Relaxed surfaces of Cu2HgGeTe3S (Cm)

Miller indices refer to the conventional cell with roughly a = 8.6 Å, b = 8.6 Å, c = 7.2 Å, beta = 125.6°. A slab's termination, or an adsorbate's site, needn't be the most stable one. Unless it was free, the lattice is the bulk crystal's, which may come from another functional.

A (001) slab (4 Cu, 2 Ge, 2 Hg, 2 S and 6 Te atoms), relaxed in RPBE with the first 8 atoms held:
16
Lattice="6.1857 0 0 -0.0076 6.1857 0 0 0 26.1097" pbc="T T F"
Hg 1.523 1.525 10.214
Ge 4.527 4.533 10.336
S 3.221 3.225 11.774
Te 6.061 6.068 11.954
Cu 4.569 1.825 13.055
Cu 1.819 4.572 13.055
Te 3.072 0.2 14.503
Te 0.196 3.072 14.503
Cu 1.451 4.589 8.346
Te 5.803 2.995 8.556
Te 3.316 6.149 8.571
Ge 1.492 1.49 16.241
Hg 4.587 4.588 16.204
S 0.289 0.106 17.596
Cu 4.82 1.451 17.906
Te 2.92 3.001 17.983

A (001) slab with O added as an adsorbate (4 Cu, 2 Ge, 2 Hg, 1 O, 2 S and 6 Te atoms), relaxed in RPBE with the first 11 atoms held:
17
Lattice="6.1857 0 0 -0.0076 6.1857 0 0 0 26.1097" pbc="T T F"
Cu 1.451 4.589 7.096
Te 5.803 2.995 7.306
Te 3.316 6.149 7.321
Hg 1.523 1.525 8.964
Ge 4.527 4.533 9.086
S 3.221 3.225 10.524
Te 6.061 6.068 10.704
Cu 4.569 1.825 11.805
Cu 1.819 4.572 11.805
Te 3.072 0.2 13.253
Te 0.196 3.072 13.253
Ge 1.463 1.497 14.959
Hg 4.811 4.777 15.022
O 2.056 2.946 15.89
S 0.504 0.106 16.457
Cu 5.148 1.56 16.873
Te 3.532 3.363 17.191

A (001) slab with O added as an adsorbate (4 Cu, 2 Ge, 2 Hg, 1 O, 2 S and 6 Te atoms), relaxed in RPBE with the first 11 atoms held:
17
Lattice="6.1857 0 0 -0.0076 6.1857 0 0 0 26.1097" pbc="T T F"
Cu 1.451 4.589 7.096
Te 5.803 2.995 7.306
Te 3.316 6.149 7.321
Hg 1.523 1.525 8.964
Ge 4.527 4.533 9.086
S 3.221 3.225 10.524
Te 6.061 6.068 10.704
Cu 4.569 1.825 11.805
Cu 1.819 4.572 11.805
Te 3.072 0.2 13.253
Te 0.196 3.072 13.253
Hg 4.341 4.365 14.797
Ge 1.487 1.497 15.049
O 6.09 5.047 16.463
S 0.449 0.283 16.824
Cu 4.925 1.648 16.803
Te 2.858 3.015 16.798

A (001) slab with CO added as an adsorbate (1 C, 4 Cu, 2 Ge, 2 Hg, 1 O, 2 S and 6 Te atoms), relaxed in RPBE with the first 11 atoms held:
18
Lattice="6.1857 0 0 -0.0076 6.1857 0 0 0 26.1097" pbc="T T F"
Te 2.92 3.001 6.876
Cu 4.82 1.451 6.954
S 0.289 0.106 7.264
Ge 1.492 1.49 8.619
Hg 4.587 4.588 8.656
Te 3.072 0.2 10.357
Te 0.196 3.072 10.357
Cu 4.569 1.825 11.805
Cu 1.819 4.572 11.805
Te 6.061 6.068 12.906
S 3.221 3.225 13.086
Ge 4.524 4.515 14.44
Hg 1.254 1.236 14.993
Te 3.263 5.993 16.316
Te 5.791 3.106 16.357
Cu 1.758 4.136 17.268
C 2.273 3.444 18.91
O 2.576 3.07 19.955

A (001) slab with CO added as an adsorbate (1 C, 4 Cu, 2 Ge, 2 Hg, 1 O, 2 S and 6 Te atoms), relaxed in RPBE with the first 11 atoms held:
18
Lattice="6.1857 0 0 -0.0076 6.1857 0 0 0 26.1097" pbc="T T F"
Cu 1.451 4.589 7.096
Te 5.803 2.995 7.306
Te 3.316 6.149 7.321
Hg 1.523 1.525 8.964
Ge 4.527 4.533 9.086
S 3.221 3.225 10.524
Te 6.061 6.068 10.704
Cu 4.569 1.825 11.805
Cu 1.819 4.572 11.805
Te 3.072 0.2 13.253
Te 0.196 3.072 13.253
Hg 4.598 4.593 14.931
Ge 1.485 1.494 14.984
S 0.283 0.125 16.338
Te 3.021 2.938 16.676
Cu 4.634 0.983 17.289
C 4.007 0.257 18.888
O 3.572 6.17 19.919

A (001) slab with N added as an adsorbate (4 Cu, 2 Ge, 2 Hg, 1 N, 2 S and 6 Te atoms), relaxed in RPBE with the first 11 atoms held:
17
Lattice="6.1857 0 0 -0.0076 6.1857 0 0 0 26.1097" pbc="T T F"
Te 2.92 3.001 6.876
Cu 4.82 1.451 6.954
S 0.289 0.106 7.264
Ge 1.492 1.49 8.619
Hg 4.587 4.588 8.656
Te 3.072 0.2 10.357
Te 0.196 3.072 10.357
Cu 4.569 1.825 11.805
Cu 1.819 4.572 11.805
Te 6.061 6.068 12.906
S 3.221 3.225 13.086
N 3.525 3.787 14.609
Hg 1.324 1.15 15.06
Ge 4.972 4.879 15.105
Cu 2.257 4.381 15.988
Te 3.565 0.29 16.715
Te 0.179 3.274 16.742

A (001) slab with N added as an adsorbate (4 Cu, 2 Ge, 2 Hg, 1 N, 2 S and 6 Te atoms), relaxed in RPBE with the first 11 atoms held:
17
Lattice="6.1857 0 0 -0.0076 6.1857 0 0 0 26.1097" pbc="T T F"
Cu 1.451 4.589 7.096
Te 5.803 2.995 7.306
Te 3.316 6.149 7.321
Hg 1.523 1.525 8.964
Ge 4.527 4.533 9.086
S 3.221 3.225 10.524
Te 6.061 6.068 10.704
Cu 4.569 1.825 11.805
Cu 1.819 4.572 11.805
Te 3.072 0.2 13.253
Te 0.196 3.072 13.253
Hg 4.309 4.231 14.758
N 2.507 0.73 15.152
Ge 1.114 1.909 15.537
Cu 3.985 1.332 16.228
Te 2.708 3.545 16.945
S 5.964 0.873 16.973

A (001) slab (4 Cu, 2 Ge, 2 Hg, 2 S and 6 Te atoms), relaxed in RPBE with the first 11 atoms held:
16
Lattice="6.1857 0 0 -0.0076 6.1857 0 0 0 26.1097" pbc="T T F"
Te 2.92 3.001 6.876
Cu 4.82 1.451 6.954
S 0.289 0.106 7.264
Ge 1.492 1.49 8.619
Hg 4.587 4.588 8.656
Te 3.072 0.2 10.357
Te 0.196 3.072 10.357
Cu 4.569 1.825 11.805
Cu 1.819 4.572 11.805
Te 6.061 6.068 12.906
S 3.221 3.225 13.086
Ge 4.648 4.432 14.476
Hg 1.352 0.92 15.094
Cu 2.055 3.629 15.106
Te 6.024 3.055 16.273
Te 3.285 5.615 16.419

A (001) slab (6 Cu, 3 Ge, 3 Hg, 3 S and 9 Te atoms), relaxed in r2SCAN+rVV10 with the first 14 atoms held:
24
Lattice="5.9918 0 0 -0.0297 5.9917 0 0 0 31.5445" pbc="T T F"
S 3.093 3.109 11.66
Te 5.844 5.873 11.806
Cu 4.406 1.734 12.892
Cu 1.712 4.414 12.892
Te 2.968 0.156 14.311
Te 0.141 2.968 14.311
Ge 1.44 1.447 15.991
Hg 4.571 4.594 15.959
S 0.177 0.178 17.422
Te 2.927 2.942 17.568
Cu 4.787 1.483 18.653
Cu 1.459 4.795 18.653
Te 3.216 0.037 20.072
Te 0.021 3.216 20.072
Cu 1.378 4.362 8.429
Te 5.543 2.825 8.505
Te 3.168 5.948 8.523
Hg 1.51 1.555 10.139
Ge 4.368 4.384 10.242
Ge 4.453 4.471 21.749
Hg 1.515 1.521 21.768
S 3.314 3.091 23.106
Cu 1.668 4.416 23.327
Te 5.809 5.966 23.461

A (110) slab (12 Cu, 6 Ge, 6 Hg, 6 S and 18 Te atoms), relaxed in r2SCAN+rVV10 with the first 22 atoms held:
48
Lattice="7.0918 0 0 -2.1633 10.9232 0 0 0 30.281" pbc="T T F"
Te -0.735 3.835 11.727
Te 1.73 9.296 11.727
Hg 3.692 3.234 12.47
Hg -0.936 8.696 12.47
Te 7.009 0.155 13.108
Te 2.382 5.617 13.108
Cu -0.015 5.12 13.871
Cu 2.449 10.582 13.871
S 3.584 1.563 14.538
S -1.044 7.024 14.538
Ge 1.377 1.173 15.021
Ge 3.842 6.634 15.021
Te -0.083 3.256 15.615
Te 2.382 8.718 15.615
Cu 4.613 2.614 16.26
Cu -0.015 8.075 16.26
Te 3.893 4.979 17.068
Te -0.735 10.441 17.068
Hg 1.227 4.379 17.811
Hg 3.692 9.84 17.811
Te 4.545 1.3 18.448
Te -0.083 6.761 18.448
Te 0.456 9.915 7.522
Te 4.951 4.768 7.631
Hg 5.721 2.331 8.196
Cu -1.626 9.634 8.876
Cu 2.81 4.335 8.997
S 1.404 6.035 9.104
S 6.052 0.234 9.286
Ge 1.534 10.807 9.599
Ge -0.686 5.573 9.729
Te 2.422 2.138 10.201
Te 4.846 7.613 10.249
Cu 0.025 1.488 10.908
Cu 2.434 6.928 10.895
Cu 2.229 0.603 19.31
Cu 4.652 6.182 19.304
S 1.204 2.597 19.754
S 3.528 8.126 19.809
Ge 6.051 2.553 20.271
Ge 1.383 7.557 20.445
Cu 2.255 4.1 20.937
Te -0.299 9.577 21.018
Cu 4.201 9.762 21.103
Te 4.684 4.545 21.246
Hg 3.77 0.241 21.899
Te 6.244 0.965 22.432
Te 1.444 5.999 22.402

A (11-1) slab (12 Cu, 6 Ge, 6 Hg, 6 S and 18 Te atoms), relaxed in r2SCAN+rVV10 with the first 22 atoms held:
48
Lattice="7.1584 0 0 -2.2261 10.9215 0 0 0 30.1344" pbc="T T F"
Te 4.868 1.021 11.759
Te 0.176 6.482 11.759
Hg 0.375 1.531 12.421
Hg 2.841 6.992 12.421
S 4.046 4.727 13.127
S -0.646 10.188 13.127
Cu -0.994 5.286 13.702
Cu 1.472 10.747 13.702
Te 0.384 3.319 14.567
Te 2.85 8.779 14.567
Ge 2.918 3.851 14.919
Ge -1.775 9.312 14.919
Te 4.213 1.634 15.499
Te -0.479 7.094 15.499
Cu 6.483 2.219 16.627
Cu 1.791 7.68 16.627
Te 2.75 5.352 17.051
Te -1.942 10.812 17.051
Hg 2.948 0.401 17.713
Hg 5.415 5.862 17.713
S -0.538 3.597 18.418
S 1.928 9.058 18.418
S 1.364 5.863 7.859
S 6.262 0.072 7.993
Hg 5.482 2.297 8.238
Cu 3.129 6.512 8.913
Cu 1.014 0.663 9.024
Te 0.366 9.644 8.965
Te 4.978 4.69 9.163
Ge 0.435 5.018 9.617
Ge 2.711 10.267 9.75
Te 1.689 2.743 10.231
Te 4.221 8.215 10.332
Cu 4.006 3.422 11.24
Cu -0.562 8.903 11.245
Cu 1.572 4.131 18.962
Cu 4.022 9.676 19.02
Te 5.542 7.693 19.834
Te 2.891 2.166 19.894
Ge 5.495 2.532 20.167
Ge 0.909 8.325 20.313
Te 2.255 6.049 20.645
Te 6.538 0.323 21.013
Cu 1.843 0.361 21.259
Cu 4.713 5.928 21.357
Hg 0.285 5.017 22.031
Te 0.958 9.581 22.476
Te 5.184 3.811 22.582

A (021) slab (8 Cu, 4 Ge, 4 Hg, 4 S and 12 Te atoms), relaxed in r2SCAN+rVV10 with the first 16 atoms held:
32
Lattice="7.1584 0 0 -0.1078 8.452 0 0 0 25.7618" pbc="T T F"
Cu 1.335 4.225 10.549
Hg 4.959 2.127 10.84
Ge 4.928 6.566 10.859
Cu 1.016 8.447 10.909
Te 2.395 6.371 11.466
Te 2.294 2.143 11.675
S 6.057 8.371 11.708
Te 6.224 4.474 11.794
Cu 5.92 8.418 13.968
Ge 2.462 2.308 14.278
Cu 5.708 4.189 14.328
Hg 2.385 6.321 14.259
Te 7.087 2.113 14.885
S 3.591 4.113 15.126
Te 6.879 6.337 15.094
Te 3.758 0.216 15.213
Ge 0.482 2.442 6.861
Cu 3.939 0.237 7.982
Te 5.18 2.342 7.978
Hg 0.427 6.325 7.969
Cu 3.606 4.259 8.075
Te 4.805 6.442 8.2
S 1.455 4.078 8.308
Te 1.507 0.391 8.366
Cu 3.439 4.239 17.412
Ge 6.996 6.533 17.709
Cu 3.108 8.417 17.734
Hg 6.854 2.197 17.807
S 0.939 8.364 18.365
Te 4.482 6.36 18.478
Te 4.233 2.137 18.641
Te 1.17 4.465 18.657

A (132) slab (12 Cu, 6 Ge, 6 Hg, 6 S and 18 Te atoms), relaxed in r2SCAN+rVV10 with the first 19 atoms held:
48
Lattice="11.0067 0 0 -3.0139 10.7197 0 0 0 24.7737" pbc="T T F"
Te -1.001 7.23 10.515
Te 6.416 8.605 10.631
Ge 4.644 10.525 10.636
Cu 4.133 1.009 11.095
S 2.534 9.979 11.348
Hg 0.04 2.528 11.533
Te 1.734 0.313 11.669
Cu 7.171 3.92 11.694
Te 8.434 1.72 12.268
Te 4.844 3.095 12.384
Ge 3.072 5.015 12.389
Cu -0.452 6.219 12.848
S 0.963 4.47 13.102
Hg 6.461 7.738 13.286
Te 8.155 5.523 13.422
Cu 2.586 9.13 13.447
Te 3.848 6.93 14.021
Te 0.259 8.305 14.138
Ge -1.514 10.225 14.142
S -2.19 10.124 7.764
Te 7.827 0.325 8.073
Cu 10.301 0.917 8.252
Ge -0.049 10.177 8.383
Ge 9.163 5.602 8.457
Te 3.73 2.008 8.64
Hg 6.502 2.634 8.683
Te -0.297 3.365 8.836
Cu 2.098 3.845 9.012
S 7.197 4.821 9.623
Hg 1.505 8.137 9.747
Te 3.214 5.9 9.816
Cu 5.664 6.353 9.886
Cu -2.212 9.427 9.909
Cu 8.801 0.799 14.646
S 7.328 9.814 14.709
Hg 4.52 2.541 15.149
Cu 0.913 3.625 15.268
Te 3.625 10.436 15.426
Te 2.131 1.375 15.871
Ge 7.829 4.671 15.893
Te 9.596 2.761 16.098
Cu 7.005 8.319 16.304
Cu 4.259 6.026 16.372
Hg 0.056 6.643 16.46
S 5.709 4.276 16.577
Te 2.047 4.984 17.184
Te 4.668 8.47 17.195
Te 8.46 6.653 17.469

A (111) slab (8 Cu, 4 Ge, 4 Hg, 4 S and 12 Te atoms), relaxed in r2SCAN+rVV10 with the first 13 atoms held:
32
Lattice="5.9918 0 0 -2.887 10.6213 0 0 0 26.6741" pbc="T T F"
S 3.123 4.877 10.894
Cu -1.556 6.7 11.182
Te 2.997 8.795 11.518
Hg 1.526 0.374 12.06
Te -0.118 2.634 12.515
Cu 1.742 4.448 12.636
Te 0.171 6.432 13.044
Ge 1.47 8.622 13.63
S 0.206 10.465 14.144
Cu 4.406 1.666 14.432
Te 2.968 3.762 14.768
Hg -1.391 5.961 15.31
Te 2.957 8.222 15.766
S 3.024 9.915 7.476
Ge 3.357 7.78 8.014
Te -0.273 3.213 8.135
Cu 0.909 1.003 8.453
Te -0.149 7.718 9.175
Hg 1.162 5.271 9.257
Cu 1.811 9.471 9.342
Te 3.045 0.803 9.749
Ge 4.367 2.985 10.362
Cu -1.084 9.95 15.955
Te 0.113 1.307 16.389
Ge 1.405 3.573 16.892
S 0.336 5.521 17.31
Cu 1.855 7.168 17.818
Hg 3.761 0.95 18.126
Te -0.056 8.943 18.079
Cu 4.415 5.41 18.466
Te 2.923 3.434 19.018
Te 3.752 7.586 19.479

A (20-1) slab (6 Cu, 3 Ge, 3 Hg, 3 S and 9 Te atoms), relaxed in r2SCAN+rVV10 with the first 8 atoms held:
24
Lattice="7.1584 0 0 -2.1183 6.8378 0 0 0 25.0672" pbc="T T F"
Te 1.639 4.068 11.356
Cu 1.124 1.532 11.617
Cu 3.909 5.311 11.617
S 6.165 0.732 11.685
Ge 5.036 1.564 13.498
Te 2.502 0.955 13.687
Te 4.868 4.165 13.687
Hg 0.375 5 13.711
Te 6.314 0.622 6.905
S 1.457 4.203 7.525
Cu 0.993 2.039 7.806
Cu 3.387 5.286 7.806
Hg 5.177 1.461 9.251
Ge 0.337 5.028 9.275
Te 2.403 0.793 9.497
Te 4.994 4.308 9.497
Te 6.313 0.623 15.582
Cu 1.445 1.877 15.885
S 1.523 4.154 15.869
Cu 3.674 4.902 15.885
Hg 4.531 1.937 17.369
Te 2.219 0.653 18.006
Te 5.073 4.525 18.006
Ge 0.626 4.815 17.968

A (10-1) slab (8 Cu, 4 Ge, 4 Hg, 4 S and 12 Te atoms), relaxed in r2SCAN+rVV10 with the first 16 atoms held:
32
Lattice="7.1998 0 0 0 8.4946 0 0 0 25.5438" pbc="T T F"
Ge 1.515 4.247 10.512
Hg 1.617 0 10.701
Cu 5.077 1.9 10.826
Cu 5.077 6.595 10.826
Te 4.041 4.247 11.254
S 4.121 0 11.603
Te 0.268 2.254 11.65
Te 0.268 6.241 11.65
Ge 4.05 0 13.894
Hg 4.152 4.247 14.083
Cu 0.411 2.347 14.208
Cu 0.411 6.147 14.208
Te 6.576 0 14.636
Te 2.802 1.994 15.032
S 6.655 4.247 14.985
Te 2.802 6.501 15.032
Ge 6.132 0 6.637
Te 1.387 0 7.817
Cu 2.501 2.244 7.916
Hg 6.179 4.247 7.927
Cu 2.501 6.251 7.916
Te 4.961 1.848 8.224
S 1.6 4.247 8.198
Te 4.961 6.647 8.224
Ge 6.654 4.247 17.291
Hg 6.968 0 17.646
Cu 3.001 1.946 17.596
Cu 3.001 6.549 17.596
Te 1.92 4.247 18.158
S 2.18 0 18.259
Te 5.433 2.244 18.417
Te 5.433 6.25 18.417

A (22-3) slab (10 Cu, 5 Ge, 5 Hg, 5 S and 15 Te atoms), relaxed in r2SCAN+rVV10 with the first 8 atoms held:
40
Lattice="5.9918 0 0 0.0694 16.7183 0 0 0 23.0103" pbc="T T F"
Te 2.798 1.286 11.26
Ge 1.381 15.835 11.372
Hg 1.496 7.563 11.499
S 3.064 9.713 11.525
Cu 1.683 11.507 11.533
Te 3.058 5.249 11.573
Te 2.908 13.741 11.699
Cu 1.331 3.377 11.75
Te 3.303 0.745 7.023
Te 2.829 13.714 7.072
Te 3.155 9.378 7.28
S 3.159 5.404 7.534
Ge 1.809 11.459 7.715
Hg 2.132 3.017 7.808
Cu 2.038 7.253 8.008
Cu 1.809 15.804 8.073
Te 5.856 7.545 9.194
Cu 4.51 1.003 9.274
Ge 4.447 5.334 9.346
Hg 4.507 13.897 9.382
Te 0.047 11.458 9.547
S 0.096 15.994 9.48
Te 5.905 3.174 9.564
Cu 4.285 9.546 9.615
Te 5.809 11.821 13.353
S 5.772 3.406 13.467
Ge 4.361 9.644 13.453
Hg 4.262 0.96 13.61
Cu 4.547 5.281 13.652
Te 5.809 7.484 13.71
Te 0.157 15.646 13.678
Cu 4.273 13.866 13.9
Ge 1.691 3.418 14.541
Cu 1.872 7.679 15.048
Hg 1.957 12.139 15.183
Cu 2.208 15.896 15.151
Te 2.827 5.447 15.572
Te 3.163 9.659 15.754
Te 2.724 1.477 15.893
S 3.221 14.107 15.854

A (13-3) slab (12 Cu, 6 Ge, 6 Hg, 6 S and 18 Te atoms), relaxed in r2SCAN+rVV10 with the first 19 atoms held:
48
Lattice="11.0658 0 0 -3.0675 10.7156 0 0 0 24.6436" pbc="T T F"
Cu 9.893 1.892 10.451
Ge 7.597 5.499 10.536
Te 5.13 6.357 10.619
S 2.784 9.634 10.823
Cu 4.902 8.864 11.048
Te 3.352 2.581 11.331
Hg 5.921 1.497 11.476
Te 1.403 6.051 11.517
Cu 3.666 4.963 12.196
Ge 1.37 8.571 12.28
Te -1.096 9.429 12.363
S -0.374 1.99 12.568
Cu 1.744 1.22 12.792
Te 8.191 5.653 13.075
Hg -0.305 4.569 13.221
Te 6.243 9.123 13.262
Cu 8.506 8.035 13.94
Ge 9.278 0.927 14.025
Te 6.812 1.785 14.108
Te 4.119 10.665 7.538
S 4.211 3.237 7.558
Te 1.579 7.234 7.562
Te -0.226 10.527 7.934
Cu 5.962 2.038 8.197
Hg 3.633 5.661 8.28
Cu 2.08 9.578 8.632
Te 0.235 3.244 8.699
Ge 2.635 2.27 8.84
S 9.036 6.466 9.106
Cu 0.182 5.803 9.206
Te 6.236 10.312 9.409
Hg -1.705 8.931 9.612
Te 7.683 2.999 9.8
S 4.409 4.912 14.312
Cu 6.587 4.335 14.649
Hg 4.664 7.439 14.908
Te 2.036 8.527 14.907
Cu 5.099 0.258 14.961
Te 2.995 1.55 15.08
Cu 0.071 7.137 15.687
Te 0.676 4.728 15.881
S -1.848 8.095 16.12
Ge 3.329 4.044 16.239
Ge 7.191 6.907 16.203
Hg -1.995 10.691 16.163
Te 9.607 0.9 16.632
Cu 9.765 3.393 16.586
Te 7.571 4.512 17.036

A (010) slab (6 Cu, 3 Ge, 3 Hg, 3 S and 9 Te atoms), relaxed in r2SCAN+rVV10 with the first 8 atoms held:
24
Lattice="7.0918 0 0 -2.1633 6.8671 0 0 0 25.1021" pbc="T T F"
Cu 2.449 3.421 11.377
Te 4.846 4.326 11.471
Te 2.382 0.893 11.731
Cu 4.914 6.854 11.825
Ge 3.842 0.045 13.725
S 6.048 0.665 13.725
Hg -0.936 3.324 13.725
Te 1.73 4.279 13.725
Te 2.502 1.104 6.848
Te 5 4.314 7.337
Cu -1.552 6.736 7.85
Cu 2.766 3.3 8.096
Hg 3.416 0.068 9.194
Ge -0.817 3.476 9.421
Te 6.202 0.85 9.595
S 1.36 4.198 9.554
Cu 4.907 6.857 15.646
Te 2.416 0.878 15.766
Cu 2.571 3.422 16.009
Te 4.963 4.315 16.039
Hg 2.024 6.405 17.56
S 1.485 3.984 17.892
Te 6.536 0.861 18.03
Ge -0.769 3.577 18.266

A (11-2) slab (8 Cu, 4 Ge, 4 Hg, 4 S and 12 Te atoms), relaxed in r2SCAN+rVV10 with the first 13 atoms held:
32
Lattice="5.9918 0 0 -2.976 10.7303 0 0 0 26.8623" pbc="T T F"
Hg 1.496 7.993 11.073
Te 3.058 5.736 11.591
Te 2.798 1.787 12.046
Cu 1.331 3.933 12.125
Ge -1.665 10.41 12.573
Te -0.137 8.418 13.298
Cu -1.363 6.194 13.564
S 0.018 4.432 13.902
Hg 4.442 2.317 14.29
Te 0.012 0.061 14.808
Te 2.769 6.842 15.263
Cu 1.301 8.988 15.342
Ge 1.281 4.735 15.791
S 3.145 5.07 7.594
Te 3.399 0.571 7.87
Cu 1.643 6.47 8.167
Hg 1.979 2.789 8.413
Te -0.332 7.71 8.822
Cu -1.231 10.181 9.321
Ge 4.445 5.426 9.387
Te -0.155 3.318 10.098
Cu 4.458 1.092 10.154
S 3.032 10.192 10.693
Te 2.747 2.674 16.485
Cu 1.551 0.438 16.833
S -0.121 9.352 17.087
Cu 4.818 3.087 17.729
Hg -1.877 6.897 17.721
Te 0.173 5.126 18.119
Ge 1.621 9.643 18.38
Te -0.141 1.064 18.712
Te 2.618 7.872 19.827

A (041) slab (12 Cu, 6 Ge, 6 Hg, 6 S and 18 Te atoms), relaxed in r2SCAN+rVV10 with the first 19 atoms held:
48
Lattice="8.4527 0 0 -4.0438 12.2809 0 0 0 25.7674" pbc="T T F"
Te 2.112 0.548 10.667
Hg -1.972 8.28 11.115
Ge 2.041 8.31 11.126
S 0.251 9.652 11.621
Te 4.15 9.789 11.672
Cu 4.337 4.745 11.837
Cu 0.11 4.59 12.257
Te 2.204 6.044 12.416
Te 6.43 5.954 12.66
Ge 1.95 1.435 13.119
Hg 6.389 1.405 13.108
S 0.159 2.778 13.614
Te 4.059 2.914 13.664
Cu 0.202 10.151 13.83
Cu 4.428 9.996 14.249
Te -1.931 11.449 14.408
Te 2.295 11.36 14.652
Ge -2.185 6.841 15.112
Hg 2.254 6.811 15.1
Ge -2.327 10.006 6.776
Hg 2.236 10.38 7.729
S 4.519 11.376 7.746
Te -0.236 11.537 7.667
Te -2.17 7.761 8.33
Ge 6.118 2.839 8.588
Te 2.174 7.626 8.582
Cu -0.061 6.546 8.681
Cu 4.314 6.303 8.856
Hg 2.234 3.116 9.616
S 4.474 4.264 9.64
Te -0.247 4.287 9.689
Cu 4.322 11.717 9.962
Cu 0.207 11.448 10.225
Te 6.241 0.806 10.379
S 4.46 8.193 15.538
Te -0.056 8.336 15.569
Cu 0.076 3.399 15.807
Cu 4.332 3.23 16.199
Te 6.416 4.698 16.581
Te 2.191 4.533 16.68
Ge 6.196 0.091 17.09
Hg -1.938 12.175 17.247
S 4.362 1.324 17.407
Cu 4.313 9.315 17.436
Te -0.18 1.588 17.631
Cu -0.074 9.477 17.793
Te 2.21 10.213 18.556
Te -2.198 9.985 18.911

A (130) slab (8 Cu, 4 Ge, 4 Hg, 4 S and 12 Te atoms), relaxed in r2SCAN+rVV10 with the first 13 atoms held:
32
Lattice="7.0918 0 0 0.301 11.1419 0 0 0 24.2798" pbc="T T F"
Cu 2.449 4.057 10.18
Te 4.194 8.75 10.3
Hg 1.528 7.866 10.664
Te 2.382 1.585 10.816
Cu 7.077 0.712 11.075
S 1.421 5.408 11.678
Ge 6.306 4.835 11.914
Te 7.31 9.652 12.365
Cu 4.914 8.851 12.798
Te 6.357 2.401 12.918
Hg 3.692 1.518 13.282
Te 4.846 6.379 13.434
Cu 2.449 5.506 13.693
Te 2.333 0.446 7.128
Te 1.976 3.26 7.4
Te 0.776 7.844 7.947
Cu 0.683 10.348 8.165
Hg 6.654 3.178 8.581
S 6.016 0.619 9.067
Cu 5.776 7.254 9.096
Ge 3.825 0.041 9.311
Te 4.883 4.947 9.669
S 3.83 10.147 14.271
Ge 1.595 9.608 14.591
Te 2.451 3.335 15.078
Cu 7.141 2.326 15.437
Hg 6.564 5.835 15.549
Cu 4.908 0.074 15.633
Te 1.868 7.183 15.6
Te 0.482 11.086 16.394
Ge 4.438 2.284 16.508
S 6.099 3.74 16.89

A (100) slab (6 Cu, 3 Ge, 3 Hg, 3 S and 9 Te atoms), relaxed in r2SCAN+rVV10 with the first 8 atoms held:
24
Lattice="7.0918 0 0 0 8.4946 0 0 0 22.1293" pbc="T T F"
Te 3.893 0 10.61
Te 7.009 2.254 10.564
Te 7.009 6.241 10.564
S 3.584 4.247 10.791
Ge 1.377 4.247 11.412
Cu 4.613 2.347 11.469
Cu 4.613 6.147 11.469
Hg 1.227 0 11.566
Te 2.458 1.959 7.011
Te 2.458 6.536 7.011
Te 6.408 4.247 7.213
S 6.061 0 7.427
Ge 3.863 0 7.988
Cu 0.05 1.914 8.001
Hg 3.765 4.247 7.963
Cu 0.05 6.581 8.001
Te 4.535 1.819 14.019
Te 4.535 6.676 14.019
Te 1.333 4.247 14.082
S 0.923 0 14.219
Cu 2.069 1.851 14.325
Hg 5.655 4.247 14.311
Cu 2.069 6.644 14.325
Ge 6.002 0 15.419

A (31-1) slab (16 Cu, 8 Ge, 8 Hg, 8 S and 24 Te atoms), relaxed in r2SCAN+rVV10 with the first 24 atoms held:
64
Lattice="11.0658 0 0 0.5896 14.3047 0 0 0 24.7137" pbc="T T F"
Cu 0.213 1.335 10.631
Cu 0.508 8.487 10.631
S 1.012 3.421 10.999
S 1.307 10.574 10.999
Hg 7.307 2.248 11.241
Hg 7.602 9.401 11.241
Te 8.198 4.878 11.537
Te 8.493 12.031 11.537
Cu 3.13 3.471 11.8
Cu 3.425 10.623 11.8
Te 4.471 5.688 12.034
Te 4.766 12.84 12.034
Ge 10.664 4.609 12.357
Ge 10.959 11.761 12.357
Te 11.259 7.12 12.764
Te 11.554 14.273 12.764
Cu 6.734 6.11 13.244
Cu 7.029 13.263 13.244
S 7.238 1.044 13.613
S 7.533 8.197 13.613
Hg 2.763 7.024 13.854
Hg 3.057 14.176 13.854
Te 3.358 2.502 14.151
Te 3.653 9.654 14.151
Te 9.59 4.65 7.277
Te 9.563 10.923 7.8
Ge 7.857 2.812 7.896
S 5.868 5.977 8.232
S 6.195 13.22 8.236
Cu 5.795 3.812 8.54
Te 1.656 0.11 8.773
Te 2.028 7.34 8.788
Cu 5.817 11.203 8.805
Hg 0.728 12.128 8.842
Hg 0.662 4.976 8.96
Cu 7.909 5.496 9.054
Cu 8.268 12.81 9.119
Te 9.385 8.491 9.253
Te 8.975 0.912 9.37
Ge 4.419 6.865 9.707
Ge 4.695 14.053 9.695
Te 4.656 2.288 10.144
Te 4.998 9.394 10.203
Cu 9.355 1.066 14.5
Cu 9.586 8.085 14.559
Te 10.849 10.442 14.639
Te 10.715 3.402 14.682
Ge 6.169 9.477 14.908
Ge 5.835 2.174 15.03
Cu 2.058 11.212 15.3
Cu 2.005 4.243 15.356
Te 6.434 4.685 15.383
Te 6.658 12.01 15.508
Hg 9.158 5.391 15.748
Hg 9.387 12.484 15.865
S 2.595 6.138 16.234
S 2.779 12.971 16.349
Cu 4.766 6.296 16.363
Cu 4.858 13.603 16.438
Ge 1.321 0.718 16.877
Te 9.733 0.438 17.011
Te 9.064 7.741 17.091
Te 6.224 8.148 17.198
Te 5.764 1.053 17.29
